Relaxed structures: InOBr on MoSTe

In the stack, the two sheets are strained by up to about 3% to share a cell.

The stack (Br16In16Mo12O16S12Te12), relaxed in r2SCAN+rVV10:
84
Lattice="8.8844 0 0 2.7483 13.2208 0 0 0 26.9877" pbc="T T F"
S 6.985 0.365 7.003
S 1.292 1.467 7.004
S 4.481 2.57 7.004
S 7.673 3.67 7.004
S 1.979 4.774 7.004
S 5.169 5.876 7.004
S 8.359 6.974 7.004
S 2.666 8.076 7.004
S 5.855 9.179 7.002
S 9.047 10.281 7.002
S 3.352 11.384 7.002
S 6.543 12.487 7.002
Mo 0.002 0.004 8.469
Mo 3.193 1.105 8.47
Mo 6.384 2.206 8.47
Mo 0.69 3.308 8.47
Mo 3.88 4.41 8.471
Mo 7.07 5.512 8.472
Mo 1.376 6.614 8.472
Mo 4.567 7.715 8.47
Mo 7.758 8.816 8.467
Mo 2.064 9.918 8.466
Mo 5.254 11.021 8.466
Mo 8.444 12.123 8.468
Te 9.047 10.282 10.347
Te 3.35 11.381 10.349
Te 6.985 0.364 10.359
Te 1.293 1.466 10.359
Te 4.484 2.568 10.358
Te 7.673 3.67 10.357
Te 1.977 4.773 10.359
Te 5.167 5.876 10.361
Te 8.359 6.977 10.362
Te 2.666 8.081 10.359
Te 5.858 9.183 10.352
Te 6.541 12.483 10.355
Br 4.754 0.172 14.075
Br 8.427 1.823 14.073
Br 3.217 3.476 14.074
Br 6.893 5.128 14.073
Br 1.684 6.779 14.073
Br 5.358 8.429 14.078
Br 9.034 10.084 14.082
Br 3.828 11.739 14.081
In 0.311 0.17 16.034
In 3.986 1.824 16.032
In 7.66 3.475 16.032
In 2.451 5.128 16.032
In 6.127 6.779 16.033
In 9.802 8.433 16.033
In 4.592 10.084 16.034
In 8.267 11.739 16.034
O 2.148 0.996 16.704
O 5.823 2.649 16.703
O 9.498 4.301 16.704
O 4.288 5.954 16.703
O 7.964 7.606 16.704
O 2.755 9.259 16.703
O 6.43 10.912 16.703
O 10.105 12.565 16.703
O 4.752 0.17 17.36
O 8.427 1.823 17.36
O 3.218 3.475 17.36
O 6.893 5.128 17.36
O 1.684 6.78 17.36
O 5.359 8.433 17.36
O 9.035 10.086 17.361
O 3.825 11.738 17.361
In 6.59 0.996 18.041
In 1.38 2.649 18.041
In 5.056 4.302 18.041
In 8.731 5.955 18.04
In 3.522 7.606 18.041
In 7.197 9.26 18.041
In 10.872 10.912 18.041
In 5.663 12.565 18.041
Br 2.148 0.997 19.987
Br 5.823 2.649 19.987
Br 9.498 4.301 19.987
Br 4.289 5.954 19.987
Br 7.964 7.607 19.987
Br 2.755 9.259 19.987
Br 6.43 10.912 19.987
Br 10.105 12.564 19.987
